Relaxed crystal structures

LaGd3O4Cl4 (Amm2), relaxed in r2SCAN:
{"group": "Amm2", "cell": {"a": 3.977, "b": 7.954, "c": 13.687}, "sites": [["La", "2a", 0, 0, 0], ["Gd", "2a", 0, 0, 0.491], ["Gd", "4e", 0.5, 0.2499, 0.8249], ["O", "2b", 0.5, 0, 0.408], ["O", "2b", 0.5, 0, 0.9072], ["O", "4d", 0, 0.2453, 0.4075], ["Cl", "2a", 0, 0, 0.2262], ["Cl", "2a", 0, 0, 0.7268], ["Cl", "4e", 0.5, 0.2417, 0.5948]]}

LiGdO2 (P21/c), relaxed in r2SCAN:
{"group": "P2_1/c", "cell": {"a": 5.639, "b": 5.94, "c": 5.622, "beta": 102.8}, "sites": [["Gd", "4e", 0.2981, 0.0707, 0.1946], ["Li", "4e", 0.1638, 0.6385, 0.1743], ["O", "4e", 0.0716, 0.3659, 0.2961], ["O", "4e", 0.4165, 0.761, 0.4835]]}

Gd4Sc2O9 (C2/m), relaxed in r2SCAN:
{"group": "C2/m", "cell": {"a": 13.974, "b": 3.434, "c": 8.568, "beta": 102.53}, "sites": [["Gd", "4i", 0.6336, 0, 0.488], ["Gd", "4i", 0.6844, 0, 0.1303], ["Sc", "4i", 0.9702, 0, 0.1838], ["O", "4i", 0.1183, 0, 0.2734], ["O", "4i", 0.8312, 0, 0.0468], ["O", "4i", 0.7854, 0, 0.3808], ["O", "4i", 0.4663, 0, 0.326], ["O", "2b", 0, 0.5, 0]]}

Gd4In2O9 (C2/m), relaxed in r2SCAN:
{"group": "C2/m", "cell": {"a": 14.029, "b": 3.49, "c": 8.653, "beta": 102.7}, "sites": [["Gd", "4i", 0.6343, 0, 0.4903], ["Gd", "4i", 0.6856, 0, 0.133], ["In", "4i", 0.9702, 0, 0.1813], ["O", "4i", 0.1221, 0, 0.2747], ["O", "4i", 0.829, 0, 0.0439], ["O", "4i", 0.7857, 0, 0.3815], ["O", "4i", 0.4666, 0, 0.332], ["O", "2b", 0, 0.5, 0]]}

Gd3InO6 (C2/m), relaxed in r2SCAN:
{"group": "C2/m", "cell": {"a": 13.895, "b": 3.559, "c": 13.499, "beta": 123}, "sites": [["Gd", "4i", 0.1478, 0, 0.0245], ["Gd", "4i", 0.6313, 0, 0.4926], ["Gd", "4i", 0.5946, 0, 0.2289], ["In", "4i", 0.8877, 0, 0.2616], ["O", "4i", 0.0634, 0, 0.3362], ["O", "4i", 0.7128, 0, 0.1539], ["O", "4i", 0.7569, 0, 0.4133], ["O", "4i", 0.4206, 0, 0.3711], ["O", "4i", 0.364, 0, 0.1083], ["O", "4i", 0.0426, 0, 0.1127]]}

TlGd3O6 (C2/m), relaxed in r2SCAN:
{"group": "C2/m", "cell": {"a": 13.791, "b": 3.644, "c": 13.719, "beta": 123.06}, "sites": [["Gd", "4i", 0.1483, 0, 0.0239], ["Gd", "4i", 0.634, 0, 0.4945], ["Gd", "4i", 0.5904, 0, 0.2257], ["Tl", "4i", 0.8873, 0, 0.2644], ["O", "4i", 0.067, 0, 0.3374], ["O", "4i", 0.7096, 0, 0.1537], ["O", "4i", 0.756, 0, 0.4124], ["O", "4i", 0.4266, 0, 0.3799], ["O", "4i", 0.3616, 0, 0.0954], ["O", "4i", 0.0433, 0, 0.1143]]}
